Relaxed structures: I41md NbAs(001) on P21/m TiS3(001)

3 cells of NbAs(001) on 2 of TiS3(001), with [010] along [010]; the film is strained by −1.5% and −3.7% in the plane and +2.9% along its normal. The learned potential PET-MAD placed the film on the substrate, for up to three pairs of terminations. DFT then relaxed up to 6 Å on each side of the interface, with the rest of the substrate held and the rest of the film rigid, and the same atoms of each slab alone.

The interface (12 As, 12 Nb, 36 S and 12 Ti atoms), relaxed in r2SCAN+rVV10:
72
Lattice="3.4028 0 0 0 9.9758 0 0 0 50.4" pbc="T T F"
S 0.845 1.92 7.62
S 0.856 4.876 7.616
S 0.845 6.908 7.62
S 0.856 9.864 7.616
Ti 2.552 0.905 9.116
Ti 2.552 5.892 9.116
S 2.553 3.399 10.017
S 2.553 8.387 10.017
S 0.851 0.9 10.88
S 0.851 5.888 10.88
Ti 0.851 3.394 11.776
Ti 0.851 8.382 11.776
S 2.552 2.369 13.265
S 2.552 4.398 13.292
S 2.552 7.357 13.265
S 2.552 9.386 13.292
S 0.851 1.03 16.326
S 0.851 6.018 16.326
S 0.851 3.06 16.354
S 0.851 8.047 16.354
Ti 2.552 2.034 17.843
Ti 2.552 7.022 17.843
S 2.552 4.532 18.74
S 2.552 9.519 18.74
S 0.851 2.034 19.616
S 0.851 7.022 19.616
Ti 0.851 4.531 20.513
Ti 0.851 9.519 20.513
S 2.552 0.547 22.029
S 2.552 3.506 22.002
S 2.552 5.535 22.029
S 2.552 8.494 22.002
S 0.851 2.167 25.063
S 0.851 4.196 25.091
S 0.851 7.155 25.063
S 0.851 9.184 25.091
Ti 2.552 3.171 26.579
Ti 2.552 8.159 26.579
S 2.553 0.689 27.521
S 2.552 5.651 27.52
S 0.851 8.155 28.283
S 0.851 3.169 28.41
Ti 0.851 0.61 29.298
Ti 0.851 5.725 29.298
S 2.553 7.107 30.536
S 2.553 9.201 30.537
S 2.553 1.667 30.923
S 2.553 4.666 30.923
Nb 2.554 3.166 32.883
Nb 2.554 6.373 32.859
Nb 2.554 9.934 32.86
As 0.853 8.153 33.763
As 0.853 1.534 33.928
As 0.853 4.797 33.928
Nb 0.853 6.511 35.833
Nb 0.853 9.795 35.833
Nb 0.853 3.165 35.907
As 2.555 1.477 36.894
As 2.555 4.853 36.894
As 2.555 8.153 36.875
Nb 0.854 1.502 38.864
Nb 0.854 4.827 38.864
Nb 0.854 8.153 38.864
As 2.555 3.164 39.892
As 2.555 6.489 39.892
As 2.555 9.815 39.892
Nb 2.553 1.502 41.901
Nb 2.553 4.827 41.901
Nb 2.553 8.152 41.901
As 0.849 3.165 42.893
As 0.849 6.49 42.893
As 0.849 9.815 42.893

The strained slab of I41md NbAs(001) alone (12 As and 12 Nb atoms), relaxed in r2SCAN+rVV10:
24
Lattice="3.4028 0 0 0 9.9758 0 0 0 23.04" pbc="T T F"
Nb 2.559 3.16 6.502
Nb 2.559 6.485 6.502
Nb 2.559 9.81 6.502
As 0.858 1.497 7.416
As 0.858 4.822 7.416
As 0.858 8.148 7.416
Nb 0.859 3.16 9.416
Nb 0.859 6.485 9.416
Nb 0.859 9.81 9.416
As 2.56 1.497 10.444
As 2.56 4.822 10.443
As 2.56 8.148 10.443
Nb 0.859 1.497 12.412
Nb 0.859 4.822 12.412
Nb 0.859 8.148 12.412
As 2.56 3.159 13.439
As 2.56 6.484 13.439
As 2.56 9.809 13.439
Nb 2.558 1.497 15.449
Nb 2.558 4.822 15.449
Nb 2.558 8.147 15.449
As 0.854 3.16 16.44
As 0.854 6.485 16.44
As 0.854 9.81 16.44
